Relaxed point defects in SO8La4Se2Cu2 (Ccce)

Each is one defect in a periodic cell, named by the atoms that it adds and removes. Nearby atoms may have rearranged, and its site needn't be the most stable one. Unless it was free, the lattice is the bulk crystal's, which may come from another functional.

One interstitial S atom (Cu16La32O64S9Se16, charge -3, atomic moments summing to 0.6 μB), loosely relaxed in r2SCAN:
137
Lattice="0 11.6202 0 0 0 11.6203 16.1007 2.9051 5.8102" pbc="T T T"
S 0.006 11.594 0.009
O 0.908 0.801 0.837
O 0.914 6.655 0.808
O 3.575 4.329 1.379
O 3.683 10.181 1.418
O 3.673 1.444 1.452
O 3.631 7.272 1.458
O 0.895 3.735 2.112
O 0.902 9.539 2.115
Se 6.379 5.559 2.578
Se 6.64 11.647 2.826
S -0.001 2.898 2.932
La 4.871 2.874 2.883
La 2.457 5.782 2.874
S 0.002 8.69 2.918
La 4.873 8.674 2.919
La 2.466 11.602 2.886
O 0.901 7.845 3.724
O 0.909 2.076 3.757
Cu 7.801 7.765 3.875
Cu 7.857 4.165 4.314
O 3.616 4.288 4.303
O 3.613 10.134 4.327
O 3.609 1.405 4.359
O 3.622 7.228 4.372
Cu 8.043 13.041 4.364
Cu 7.95 10.269 4.512
O 0.884 5.021 4.976
O 0.888 10.809 4.955
S 7.549 6.153 5.445
Se 6.469 2.705 5.804
La 2.453 2.884 5.805
La 11.289 2.923 5.824
La 4.824 5.794 5.793
La 13.63 5.806 5.836
La 2.459 8.717 5.821
La 11.259 8.71 5.828
La 4.864 11.631 5.812
Se 9.556 11.643 5.829
La 13.633 11.623 5.826
Se 10.466 5.784 5.87
Se 6.421 9.043 5.966
O 15.224 7.9 6.642
O 15.202 13.677 6.647
O 0.892 0.783 6.664
O 0.899 6.631 6.67
Cu 8.58 4.687 6.922
O 3.636 4.35 7.245
O 3.62 1.476 7.306
O 12.614 4.232 7.307
O 3.634 7.297 7.299
O 3.592 10.205 7.259
Cu 8.068 10.235 7.339
O 12.434 10.16 7.267
Cu 8.037 13.031 7.267
O 12.438 13.026 7.318
Cu 7.866 7.327 7.411
O 12.602 7.29 7.4
O 0.901 3.712 7.863
O 15.219 4.969 7.91
O 0.885 9.564 7.896
O 15.203 10.791 7.878
Se 9.417 3.045 8.597
La 4.896 2.895 8.698
La 2.457 5.796 8.711
La 11.285 5.825 8.723
La 4.881 8.711 8.719
Se 9.499 8.682 8.686
La 2.462 11.609 8.739
La 11.173 11.639 8.725
Se 6.549 11.65 8.734
La 13.679 2.878 8.757
La 13.659 8.753 8.76
Se 6.457 5.793 8.868
O 0.9 2.058 9.513
O 0.887 7.878 9.514
O 15.186 6.615 9.574
O 15.191 12.393 9.574
Cu 8.064 1.515 10.046
O 3.621 4.284 10.116
Cu 8.043 7.183 10.127
Cu 8.086 10.236 10.121
O 3.685 1.407 10.196
Cu 8.043 4.408 10.226
O 12.436 4.375 10.168
O 3.609 7.24 10.186
O 12.43 7.325 10.249
O 3.679 10.139 10.153
O 12.381 10.209 10.159
O 12.398 13.113 10.198
O 15.193 3.754 10.822
O 0.908 4.996 10.782
O 15.18 9.583 10.846
O 0.916 10.759 10.817
Se 6.563 2.853 11.548
Se 6.654 8.766 11.549
La 2.445 2.868 11.604
La 11.16 2.919 11.613
S 0.007 5.819 11.614
La 4.857 5.775 11.584
Se 9.53 5.835 11.648
La 13.616 5.815 11.638
La 2.474 8.71 11.618
La 11.163 8.728 11.648
S 16.091 8.732 11.639
La 4.931 11.593 11.617
La 13.579 11.63 11.628
Se 9.489 11.712 11.551
S 16.092 14.515 11.618
O 15.177 13.664 12.408
O 15.193 7.888 12.45
Cu 8.067 1.514 13.047
Cu 8.063 4.244 12.97
O 12.414 4.323 13.031
Cu 7.793 7.093 13.009
O 12.413 10.167 13.04
O 12.45 7.239 13.104
O 12.38 13.054 13.094
O 15.184 4.982 13.682
Cu 7.695 9.509 13.714
O 15.175 10.826 13.678
La 13.651 2.886 14.498
S 16.097 5.801 14.507
La 13.634 8.747 14.523
S 16.087 11.628 14.519
Se 9.508 2.945 14.567
La 11.245 5.812 14.557
Se 9.833 8.753 14.59
La 11.178 11.628 14.551
O 15.215 6.632 15.34
O 15.191 12.442 15.365
O 12.592 4.348 15.871
O 12.573 7.355 16.003
O 12.471 10.243 15.966
O 12.445 13.093 15.996
O 15.222 3.702 16.603
O 15.195 9.548 16.605

La in place of one Cu atom (Cu15La33O64S8Se16, charge +2), loosely relaxed in r2SCAN:
136
Lattice="0 11.6202 0 0 0 11.6203 16.1007 2.9051 5.8102" pbc="T T T"
O 0.919 0.824 0.812
O 0.901 6.631 0.824
O 3.664 4.383 1.428
O 3.656 10.181 1.421
O 3.7 1.471 1.471
O 3.645 7.283 1.473
O 0.916 3.722 2.077
O 0.904 9.543 2.087
S 0.009 2.895 2.9
La 4.8 2.945 2.943
La 2.414 5.818 2.894
Se 6.552 5.841 2.918
La 4.842 8.685 2.918
La 2.447 11.611 2.903
Se 6.596 11.43 3.101
O 0.912 2.066 3.727
O 0.895 7.882 3.732
O 3.627 4.334 4.334
O 3.644 10.132 4.337
O 3.66 1.428 4.38
O 3.64 7.23 4.379
Cu 8.051 7.261 4.415
Cu 8.149 9.972 4.547
Cu 7.892 4.575 4.566
Cu 8.057 13.056 4.621
O 0.898 4.993 4.983
O 0.89 10.79 4.982
La 2.416 2.897 5.818
Se 6.56 2.921 5.837
La 11.254 2.917 5.835
La 4.848 5.822 5.817
Se 9.54 5.849 5.85
La 13.67 5.805 5.809
La 2.417 8.71 5.809
Se 6.532 8.676 5.839
La 11.241 8.7 5.822
La 4.841 11.604 5.831
Se 9.541 11.588 5.842
La 13.685 11.624 5.816
O 0.884 0.82 6.638
O 0.891 6.641 6.642
O 15.202 7.877 6.637
O 15.206 13.7 6.637
Cu 8.047 1.457 7.244
O 12.447 4.336 7.243
O 3.644 4.381 7.229
Cu 8.055 10.089 7.246
O 12.456 10.136 7.226
O 3.644 10.182 7.238
O 3.639 1.472 7.284
Cu 8.051 4.413 7.262
O 12.447 7.238 7.284
O 3.645 7.281 7.282
Cu 8.036 7.281 7.281
O 12.456 13.046 7.281
O 0.893 3.723 7.884
O 15.207 4.975 7.881
O 0.882 9.546 7.88
O 15.198 10.795 7.881
La 4.846 2.918 8.684
Se 9.533 2.933 8.683
La 13.68 2.902 8.699
La 2.421 5.807 8.708
Se 6.535 5.84 8.678
La 11.244 5.822 8.7
La 4.849 8.696 8.7
Se 9.549 8.687 8.684
La 13.681 8.71 8.709
La 2.415 11.612 8.699
Se 6.554 11.594 8.667
La 11.26 11.599 8.677
S 16.097 11.619 8.716
O 0.904 2.076 9.542
O 15.207 6.625 9.538
O 0.885 7.893 9.534
O 15.186 12.439 9.541
Cu 8.138 12.98 9.847
Cu 8.149 4.544 9.982
Cu 7.912 9.989 9.978
O 3.648 4.334 10.131
O 12.459 4.385 10.139
Cu 8.054 7.25 10.081
O 3.634 10.13 10.134
O 12.453 10.182 10.126
O 3.657 1.422 10.179
O 3.638 7.238 10.183
O 12.459 7.277 10.183
O 12.438 13.101 10.181
O 15.187 3.733 10.786
O 0.908 4.976 10.794
O 15.185 9.546 10.797
O 0.901 10.787 10.785
Se 6.592 3.106 11.428
Se 9.514 11.397 11.403
S 0.005 0 11.614
La 2.451 2.904 11.613
La 11.3 2.954 11.566
S 0.001 5.799 11.618
La 4.845 5.834 11.6
La 13.682 5.817 11.622
Se 9.534 5.851 11.592
La 2.415 8.697 11.618
Se 6.556 8.673 11.591
La 11.262 8.682 11.6
S 16.093 8.721 11.62
La 4.782 11.564 11.565
La 13.643 11.614 11.615
S 16.084 14.52 11.616
O 15.191 7.888 12.444
O 15.168 13.698 12.435
O 12.434 4.337 13.043
Cu 8.089 9.863 13.025
Cu 8.057 4.629 13.061
O 12.453 7.234 13.097
Cu 8.038 7.259 13.087
O 12.431 10.136 13.05
La 8.052 13.072 13.063
O 12.387 13.051 13.094
O 15.185 4.976 13.709
O 15.175 10.798 13.694
La 13.644 2.905 14.527
La 11.248 5.838 14.541
S 16.095 5.803 14.528
La 13.682 8.702 14.52
S 16.082 11.624 14.518
Se 9.536 8.688 14.555
La 11.306 11.572 14.572
Se 9.476 3.118 14.737
O 15.178 12.451 15.346
O 15.195 6.634 15.356
O 12.442 4.387 15.954
O 12.449 7.29 16.003
O 12.47 10.185 15.958
O 12.429 13.093 16.003
O 15.196 3.729 16.601
O 15.196 9.529 16.602

La in place of one Cu atom (Cu15La33O64S8Se16, charge -2), loosely relaxed in r2SCAN:
136
Lattice="0 11.6202 0 0 0 11.6203 16.1007 2.9051 5.8102" pbc="T T T"
S 0.001 5.826 0.029
O 0.89 0.814 0.845
O 0.914 6.631 0.867
O 3.672 4.352 1.434
O 3.597 10.101 1.42
O 3.593 1.386 1.495
O 3.691 7.213 1.467
O 0.921 3.716 2.045
O 0.887 9.531 2.058
La 4.821 2.84 2.941
S 0.009 2.921 2.892
La 2.484 5.774 2.907
Se 6.706 5.807 2.896
La 4.892 8.634 2.905
Se 6.413 11.287 2.868
La 2.44 11.553 2.912
Cu 7.629 3.66 3.581
O 0.901 2.104 3.738
O 0.907 7.894 3.723
Cu 8.092 7.311 4.329
O 3.643 10.079 4.334
O 3.64 1.366 4.408
O 3.664 4.306 4.354
O 3.691 7.179 4.39
Cu 8.045 10.227 4.417
Cu 7.785 1.495 4.562
O 0.913 4.996 4.995
O 0.895 10.781 5.005
La 2.451 2.883 5.826
La 11.189 3.002 5.808
S 0.013 5.836 5.811
La 4.938 5.762 5.847
Se 9.512 5.885 5.83
La 13.646 5.872 5.84
La 2.48 8.672 5.809
Se 6.592 8.687 5.812
La 11.18 8.755 5.823
La 4.875 11.571 5.815
Se 9.469 11.723 5.765
La 13.641 11.676 5.838
S 16.091 14.514 5.829
Se 6.467 2.967 6.116
O 0.886 0.856 6.613
O 0.92 6.67 6.624
O 15.193 7.91 6.663
O 15.168 13.713 6.665
O 3.623 4.379 7.235
O 12.41 4.397 7.246
O 3.672 10.15 7.226
Cu 8.047 10.188 7.169
O 12.405 10.204 7.23
O 3.606 1.417 7.282
Cu 8.008 1.447 7.284
Cu 8.059 4.482 7.287
Cu 8.055 7.237 7.32
O 3.68 7.257 7.285
O 12.419 7.304 7.298
O 12.404 13.102 7.289
O 0.915 3.749 7.901
O 15.195 4.994 7.895
O 0.896 9.52 7.851
O 15.186 10.793 7.894
La 4.826 2.849 8.702
S -0.002 2.935 8.726
Se 9.471 2.945 8.705
La 13.609 2.958 8.706
La 2.461 5.792 8.718
La 11.173 5.896 8.717
La 4.913 8.645 8.708
Se 9.532 8.822 8.652
La 13.636 8.774 8.703
Se 6.521 11.52 8.675
La 2.404 11.556 8.689
S 16.096 11.622 8.713
La 11.206 11.682 8.71
Se 6.578 5.838 8.756
O 15.218 6.687 9.504
O 0.899 7.888 9.524
O 15.197 12.456 9.533
O 0.883 2.111 9.568
Cu 8.127 12.824 9.925
Cu 8.044 7.357 10.025
O 3.607 4.309 10.13
O 12.459 4.486 10.108
O 3.615 10.051 10.109
Cu 7.953 10.076 10.131
O 12.466 10.267 10.12
O 3.509 1.306 10.168
O 3.686 7.179 10.2
O 12.474 7.372 10.175
O 12.431 13.149 10.183
O 15.188 3.722 10.766
O 0.89 5.002 10.812
O 15.202 9.555 10.794
O 0.887 10.755 10.835
Cu 8.414 3.513 10.87
Se 6.11 2.68 11.392
Se 9.647 6.193 11.548
Se 9.559 11.431 11.521
La 2.47 2.86 11.622
S 16.088 2.915 11.614
La 11.277 3.062 11.624
La 4.934 5.731 11.6
La 13.685 5.901 11.596
La 2.456 8.633 11.616
Se 6.541 8.656 11.6
La 11.258 8.783 11.622
La 4.778 11.519 11.581
La 13.642 11.685 11.614
O 15.223 7.926 12.468
O 15.188 13.734 12.464
O 12.56 4.474 13.018
Cu 8.445 4.631 12.971
Cu 8.035 9.986 13.017
Cu 8.119 7.306 13.144
O 12.517 7.341 13.107
O 12.461 10.221 13.071
O 12.482 13.084 13.104
La 8.045 1.678 13.182
O 15.211 5.012 13.702
O 15.191 10.787 13.69
La 13.624 2.985 14.537
La 11.28 5.931 14.526
La 13.67 8.785 14.543
S 16.095 11.618 14.508
Se 10.076 3.179 14.56
Se 9.566 8.809 14.575
La 11.294 11.685 14.566
O 15.187 6.68 15.342
O 15.199 12.458 15.323
O 12.524 4.499 15.989
O 12.463 7.385 16.036
O 12.45 10.262 15.972
O 12.485 13.152 16.047
O 15.203 3.718 16.608
O 15.206 9.584 16.652

La in place of one Cu atom (Cu15La33O64S8Se16, charge -4), loosely relaxed in r2SCAN:
136
Lattice="0 11.6202 0 0 0 11.6203 16.1007 2.9051 5.8102" pbc="T T T"
O 0.89 0.794 0.848
O 0.887 6.637 0.826
O 3.569 4.388 1.511
O 3.615 7.229 1.538
O 3.618 10.092 1.491
O 3.562 1.394 1.571
O 0.906 9.508 2.042
O 0.899 3.754 2.057
S 0.005 8.712 2.896
La 4.815 2.844 2.997
La 2.449 5.773 2.971
Se 6.663 5.75 2.984
La 4.874 8.627 2.96
La 2.45 11.549 2.968
Se 6.263 11.39 3.132
Cu 7.633 3.499 3.557
O 0.887 2.109 3.719
O 0.909 7.899 3.736
Cu 8.07 7.331 4.321
O 3.65 4.316 4.42
O 3.687 7.171 4.45
O 3.61 10.059 4.405
Cu 8.03 10.182 4.378
O 3.59 1.36 4.494
Cu 7.677 12.96 4.539
O 0.893 4.937 5.024
O 0.905 10.776 5.013
La 11.198 2.979 5.717
Se 9.51 5.881 5.744
Se 9.519 11.683 5.695
S 0.003 0.004 5.817
S 0.001 5.803 5.819
La 13.634 5.867 5.775
Se 6.602 8.684 5.848
La 11.146 8.741 5.778
La 13.64 11.652 5.759
La 2.466 2.883 5.882
La 4.955 5.752 5.885
La 2.497 8.667 5.864
La 4.875 11.583 5.899
Se 6.458 2.897 6.091
O 0.908 0.829 6.642
O 0.913 6.635 6.628
O 15.181 7.899 6.626
O 15.197 13.668 6.618
O 12.434 4.391 7.15
Cu 8.045 4.488 7.2
O 12.415 7.279 7.234
Cu 8.061 10.238 7.181
O 12.429 10.167 7.152
O 12.462 13.09 7.189
O 3.655 4.368 7.28
Cu 8.054 7.197 7.326
O 3.703 7.258 7.33
O 3.694 10.139 7.305
Cu 8.05 13.011 7.26
O 3.629 1.434 7.365
O 0.913 3.765 7.905
O 15.197 5.018 7.856
O 0.913 9.529 7.864
O 15.189 10.783 7.902
Se 9.619 3.005 8.446
La 13.649 2.97 8.623
La 11.15 5.87 8.636
Se 9.506 8.775 8.635
La 11.253 11.682 8.625
S 0 2.933 8.716
La 2.472 5.788 8.74
Se 6.57 5.769 8.738
S 16.098 5.837 8.691
S 0.002 8.718 8.696
La 13.624 8.737 8.654
La 4.895 2.861 8.781
La 4.957 8.643 8.778
La 2.455 11.568 8.753
Se 6.694 11.571 8.785
O 15.189 6.677 9.499
O 0.899 7.894 9.531
O 15.224 12.477 9.512
O 0.888 2.109 9.554
Cu 8.486 13.075 9.891
O 12.474 4.487 10.026
Cu 8.046 7.305 10.012
O 12.515 10.222 10.034
O 3.584 4.313 10.144
O 12.411 7.356 10.13
O 12.566 13.18 10.065
O 3.578 1.338 10.215
O 3.647 7.187 10.221
O 3.664 10.062 10.158
O 15.21 3.729 10.787
O 0.89 4.982 10.797
O 15.212 9.519 10.779
O 0.918 10.771 10.804
Cu 8.419 3.616 10.963
Cu 7.683 11.005 10.985
Se 10.075 11.705 11.403
La 11.261 2.991 11.517
La 13.638 5.891 11.546
Se 9.569 6.007 11.514
La 11.179 8.791 11.539
La 13.626 11.664 11.545
Se 6.002 2.93 11.644
Se 6.471 8.414 11.621
La 2.476 8.657 11.645
S 0.005 11.6 11.619
La 2.499 2.865 11.665
La 4.878 5.751 11.675
La 4.828 11.526 11.679
O 15.192 7.911 12.475
O 15.202 13.715 12.46
La 8.038 1.475 13.029
O 12.559 4.45 12.955
O 12.444 7.323 13.044
O 12.483 10.164 13.002
Cu 7.686 10.004 13.133
O 12.551 13.072 13.063
Cu 8.427 4.699 13.167
Cu 8.042 7.289 13.177
O 15.219 5.021 13.675
O 15.201 10.799 13.681
Se 10.044 3.131 14.433
La 13.631 2.975 14.468
La 11.25 5.889 14.461
Se 9.5 8.832 14.468
La 13.634 8.76 14.488
La 11.288 11.675 14.455
O 15.18 6.667 15.332
O 15.208 12.467 15.32
O 12.52 4.489 15.908
O 12.43 10.242 15.896
O 12.422 7.365 15.97
O 12.487 13.13 15.963
O 15.211 3.712 16.599
O 15.192 9.548 16.594
S 16.093 8.719 17.423

La in place of one Cu atom (Cu15La33O64S8Se16, charge +1, atomic moments summing to 0.5 μB), relaxed in r2SCAN:
136
Lattice="0 11.6202 0 0 0 11.6203 16.1007 2.9051 5.8102" pbc="T T T"
O 0.918 0.824 0.814
O 0.904 6.635 0.82
O 3.677 4.375 1.421
O 3.671 10.188 1.423
O 3.701 1.472 1.47
O 3.648 7.283 1.471
O 0.915 3.72 2.079
O 0.906 9.544 2.085
S 0.009 2.893 2.904
La 4.842 2.921 2.92
La 2.437 5.809 2.893
Se 6.542 5.853 2.921
La 4.857 8.687 2.919
La 2.457 11.612 2.902
Se 6.657 11.353 3.166
O 0.915 2.065 3.728
O 0.896 7.879 3.725
O 3.65 4.324 4.323
O 3.643 10.129 4.335
O 3.676 1.422 4.374
O 3.644 7.228 4.38
Cu 8.054 7.258 4.417
Cu 7.897 4.58 4.579
Cu 8.157 9.948 4.585
Cu 8.056 13.055 4.633
O 0.902 4.991 4.982
O 0.892 10.793 4.98
La 2.435 2.894 5.808
La 11.23 2.922 5.83
La 4.862 5.819 5.816
La 13.67 5.811 5.81
La 2.422 8.708 5.804
La 11.234 8.703 5.82
La 4.859 11.597 5.826
La 13.661 11.623 5.81
Se 6.542 2.921 5.852
Se 9.547 5.862 5.863
Se 6.516 8.653 5.857
Se 9.549 11.589 5.863
O 0.89 0.821 6.636
O 0.888 6.638 6.641
O 15.204 7.882 6.64
O 15.203 13.702 6.638
O 12.448 4.336 7.241
O 3.644 4.382 7.225
Cu 8.059 10.07 7.245
O 12.453 10.136 7.229
O 3.64 10.183 7.237
O 3.645 1.472 7.281
Cu 8.04 1.467 7.26
Cu 8.051 4.415 7.26
O 12.451 7.234 7.286
O 3.637 7.283 7.282
Cu 8.04 7.279 7.28
O 12.449 13.049 7.283
O 0.896 3.72 7.876
O 15.207 4.972 7.887
O 0.884 9.547 7.885
O 15.196 10.798 7.875
La 4.858 2.92 8.684
Se 9.547 2.937 8.669
La 13.659 2.9 8.714
La 2.423 5.805 8.706
La 11.232 5.819 8.705
Se 6.516 5.855 8.654
La 4.861 8.698 8.697
Se 9.566 8.667 8.666
La 13.673 8.71 8.708
La 2.433 11.619 8.707
Se 6.547 11.586 8.654
La 11.244 11.597 8.688
S 16.097 11.618 8.711
O 0.904 2.078 9.539
O 15.206 6.622 9.542
O 0.886 7.895 9.538
O 15.188 12.438 9.539
Cu 8.106 13.012 9.854
Cu 8.162 4.589 9.955
Cu 7.921 9.956 9.959
O 3.646 4.334 10.126
O 12.438 4.379 10.143
Cu 8.057 7.247 10.067
O 3.653 10.14 10.138
O 12.451 10.18 10.129
O 3.671 1.424 10.188
O 3.64 7.238 10.181
O 12.455 7.28 10.186
O 12.423 13.095 10.191
O 15.188 3.735 10.788
O 0.906 4.978 10.793
O 15.186 9.542 10.794
O 0.902 10.787 10.788
Se 6.659 3.166 11.351
Se 9.453 11.351 11.354
La 2.456 2.904 11.61
La 11.26 2.924 11.6
S 16.087 2.903 11.615
S 0.001 5.804 11.618
La 4.86 5.827 11.593
La 13.656 5.806 11.624
Se 9.548 5.871 11.592
La 2.436 8.709 11.617
Se 6.546 8.656 11.587
La 11.239 8.69 11.6
S 16.092 8.715 11.618
S 0.004 11.619 11.616
La 4.835 11.59 11.592
La 13.638 11.616 11.613
O 15.188 7.884 12.44
O 15.174 13.7 12.436
Cu 8.076 9.864 13.033
O 12.419 10.143 13.046
O 12.419 4.332 13.051
Cu 8.059 4.636 13.059
O 12.444 7.235 13.098
Cu 8.038 7.264 13.092
O 12.4 13.047 13.097
La 8.05 13.063 13.056
O 15.186 4.975 13.706
O 15.176 10.8 13.697
La 13.637 2.909 14.528
La 11.232 5.831 14.546
S 16.096 5.804 14.522
La 13.658 8.71 14.519
La 11.253 11.603 14.544
S 16.083 11.626 14.522
Se 9.546 8.673 14.556
Se 9.42 3.171 14.788
O 15.197 6.637 15.347
O 15.177 12.452 15.349
O 12.445 10.195 15.948
O 12.444 4.391 15.963
O 12.447 7.291 16.006
O 12.417 13.099 16.001
O 15.198 3.728 16.601
O 15.192 9.53 16.603

La in place of one Cu atom (Cu15La33O64S8Se16, charge -1, atomic moments summing to 0.6 μB), loosely relaxed in r2SCAN:
136
Lattice="0 11.6202 0 0 0 11.6203 16.1007 2.9051 5.8102" pbc="T T T"
S 0.009 5.82 0.013
S 0 11.615 0.016
O 0.905 0.825 0.833
O 0.921 6.637 0.842
O 3.667 4.371 1.395
O 3.625 10.135 1.41
O 3.609 1.417 1.461
O 3.692 7.24 1.452
O 0.923 3.719 2.058
O 0.899 9.524 2.063
S 0.011 2.913 2.895
La 4.795 2.878 2.895
La 2.467 5.795 2.884
S 0.003 8.708 2.905
La 4.881 8.668 2.892
Se 6.475 11.389 2.945
La 2.431 11.579 2.887
Se 6.674 5.863 2.951
O 0.905 2.089 3.733
Cu 7.659 3.684 3.714
O 0.915 7.884 3.725
O 3.658 4.326 4.319
O 3.634 10.101 4.318
O 3.641 1.391 4.374
O 3.684 7.206 4.368
Cu 8.119 7.316 4.411
Cu 8.053 10.193 4.472
Cu 7.794 12.925 4.609
O 0.906 5.002 4.98
O 0.891 10.797 4.994
La 2.436 2.901 5.789
S 0.005 5.831 5.806
La 4.921 5.792 5.811
Se 9.538 5.879 5.845
La 13.666 5.852 5.843
La 2.453 8.683 5.795
Se 6.564 8.708 5.812
La 11.2 8.735 5.841
La 4.853 11.578 5.799
Se 9.526 11.687 5.823
Se 6.566 2.97 5.901
La 11.243 2.967 5.864
La 13.673 11.65 5.852
O 0.891 0.856 6.619
O 0.911 6.658 6.628
O 15.205 7.907 6.655
O 15.188 13.717 6.668
O 3.623 1.444 7.248
O 3.648 4.379 7.2
O 3.653 10.164 7.212
Cu 8.049 10.154 7.198
O 12.427 10.183 7.25
Cu 8.033 1.487 7.291
O 12.44 4.385 7.276
Cu 8.067 4.466 7.269
O 3.669 7.268 7.258
Cu 8.043 7.26 7.289
O 12.439 7.283 7.31
O 12.441 13.08 7.321
O 0.894 9.514 7.848
O 0.911 3.742 7.883
O 15.204 4.988 7.889
O 15.198 10.78 7.897
Se 6.532 11.563 8.636
La 4.835 2.877 8.655
La 13.643 2.944 8.73
Se 9.475 2.972 8.723
La 2.452 5.802 8.689
Se 6.569 5.837 8.709
La 11.184 5.877 8.728
S -0.002 8.705 8.699
La 4.897 8.661 8.68
Se 9.546 8.798 8.652
La 13.652 8.754 8.724
La 2.396 11.575 8.674
La 11.225 11.658 8.725
O 0.882 2.095 9.542
O 15.213 6.662 9.519
O 0.91 7.881 9.52
O 15.203 12.443 9.538
Cu 8.056 12.943 9.937
Cu 8.028 7.365 10.011
O 3.532 1.343 10.129
O 3.616 4.316 10.092
O 12.448 4.454 10.144
O 3.62 10.074 10.091
Cu 7.944 10.076 10.064
O 12.46 10.245 10.142
O 3.684 7.193 10.179
O 12.465 7.344 10.193
O 12.437 13.133 10.207
O 15.184 3.738 10.782
O 0.902 4.993 10.802
O 15.198 9.562 10.797
O 0.896 10.767 10.826
Cu 8.484 3.624 10.925
Se 6.141 2.713 11.322
Se 9.582 6.16 11.548
Se 9.524 11.438 11.508
La 4.767 11.549 11.542
La 2.455 2.874 11.586
S 16.088 2.921 11.617
La 11.296 3.015 11.647
La 4.923 5.758 11.572
La 13.668 5.876 11.624
La 2.455 8.658 11.6
Se 6.539 8.704 11.595
La 11.243 8.757 11.628
La 13.648 11.66 11.633
O 15.209 7.913 12.452
O 15.188 13.733 12.462
Cu 8.236 4.701 13.048
Cu 8.048 10.012 13.037
La 8.066 1.714 13.115
O 12.492 4.429 13.07
Cu 8.072 7.343 13.133
O 12.477 7.301 13.123
O 12.451 10.195 13.079
O 12.465 13.072 13.133
O 15.196 5.01 13.689
O 15.187 10.778 13.698
S 16.096 5.832 14.52
La 13.668 8.752 14.546
La 13.65 2.958 14.558
La 11.248 5.888 14.564
Se 9.547 8.803 14.59
La 11.307 11.654 14.598
Se 9.957 3.043 14.741
O 15.194 6.67 15.336
O 15.21 12.449 15.332
O 12.512 4.463 16.001
O 12.455 7.347 16.037
O 12.466 10.232 15.987
O 12.512 13.128 16.069
O 15.207 3.723 16.61
O 15.211 9.568 16.63

La in place of one Cu atom (Cu15La33O64S8Se16, charge -3, atomic moments summing to 0.6 μB), loosely relaxed in r2SCAN:
136
Lattice="0 11.6202 0 0 0 11.6203 16.1007 2.9051 5.8102" pbc="T T T"
O 0.895 0.809 0.835
O 0.894 6.642 0.813
O 3.554 1.425 1.544
O 3.552 4.408 1.481
O 3.622 7.257 1.519
O 3.636 10.125 1.479
O 0.91 9.514 2.048
O 0.895 3.757 2.075
La 4.783 2.88 2.945
La 2.437 5.802 2.949
S 0.009 8.713 2.898
La 4.874 8.655 2.94
Se 6.628 5.778 2.992
La 2.437 11.569 2.951
Se 6.331 11.46 3.162
O 0.89 2.099 3.724
O 0.914 7.902 3.738
Cu 7.665 3.568 3.752
Cu 8.073 7.334 4.324
O 3.644 4.333 4.388
O 3.684 7.2 4.425
O 3.618 10.085 4.383
Cu 8.049 10.132 4.404
O 3.594 1.384 4.458
Cu 7.777 12.835 4.637
O 0.893 4.95 5.008
O 0.902 10.788 5.007
Se 9.578 11.633 5.746
S 0.001 0.009 5.819
La 11.237 2.959 5.762
Se 9.521 5.904 5.75
La 13.642 5.853 5.784
La 2.483 8.68 5.848
Se 6.586 8.693 5.838
La 11.167 8.72 5.797
La 13.656 11.636 5.773
La 2.461 2.897 5.853
Se 6.574 2.929 5.907
La 4.946 5.787 5.853
La 4.866 11.591 5.875
O 0.909 0.834 6.643
O 0.909 6.632 6.628
O 15.192 7.897 6.619
O 15.207 13.675 6.615
O 3.682 4.369 7.246
O 12.453 4.384 7.18
Cu 8.056 4.511 7.185
Cu 8.053 10.194 7.2
O 12.447 10.152 7.17
O 12.483 13.078 7.22
O 3.657 1.459 7.327
Cu 8.062 7.226 7.327
O 3.696 7.269 7.306
O 12.433 7.263 7.251
O 3.684 10.153 7.282
Cu 8.075 13.014 7.281
O 0.91 3.757 7.887
O 15.201 5.011 7.863
O 0.913 9.528 7.862
O 15.199 10.781 7.902
Se 9.603 3.016 8.449
La 13.664 2.96 8.65
La 11.268 11.659 8.647
La 4.896 2.889 8.75
La 2.47 5.798 8.713
Se 6.564 5.774 8.701
S 16.097 5.831 8.704
La 11.158 5.86 8.652
S 0.005 8.715 8.696
La 13.639 8.723 8.671
Se 9.513 8.767 8.653
La 2.455 11.586 8.725
Se 6.686 11.595 8.748
La 4.948 8.657 8.757
O 0.884 2.096 9.532
O 15.183 6.655 9.522
O 0.905 7.891 9.527
O 15.224 12.471 9.517
Cu 8.48 13.084 9.894
Cu 8.045 7.288 10.009
O 3.585 4.322 10.109
O 12.461 4.461 10.06
O 12.412 7.334 10.148
O 3.658 10.084 10.14
O 12.518 10.204 10.055
O 12.562 13.165 10.091
O 3.584 1.374 10.177
O 3.639 7.204 10.199
O 15.203 3.737 10.797
O 0.896 4.985 10.783
O 15.211 9.529 10.778
O 0.923 10.787 10.791
Cu 8.449 3.631 10.975
Cu 7.631 11.009 10.966
Se 10.049 11.674 11.42
La 11.266 2.955 11.538
Se 9.526 5.954 11.544
La 2.481 2.889 11.629
Se 6.01 2.973 11.615
La 4.867 5.775 11.647
La 13.616 5.864 11.574
Se 6.485 8.431 11.587
La 2.47 8.675 11.633
S 16.098 8.71 11.622
La 11.184 8.771 11.553
S 0.009 11.609 11.612
La 4.802 11.562 11.644
La 13.629 11.647 11.565
O 15.187 7.904 12.458
O 15.201 13.717 12.462
La 8.01 1.48 12.98
O 12.489 4.41 13.006
O 12.483 10.149 13.015
O 12.424 7.291 13.063
Cu 7.699 10.002 13.115
O 12.527 13.069 13.088
Cu 8.309 4.658 13.213
Cu 8.036 7.292 13.168
O 15.203 5.02 13.665
O 15.2 10.796 13.684
La 13.643 2.955 14.492
S 16.097 5.832 14.511
La 11.228 5.863 14.495
La 13.636 8.736 14.492
Se 9.492 8.832 14.462
La 11.289 11.65 14.481
Se 9.9 3.042 14.581
O 15.186 6.661 15.327
O 15.214 12.461 15.325
O 12.507 4.462 15.922
O 12.443 10.221 15.909
O 12.425 7.339 15.976
O 12.499 13.114 15.979
O 15.209 3.719 16.596
O 15.195 9.546 16.586
S 16.098 8.72 17.413
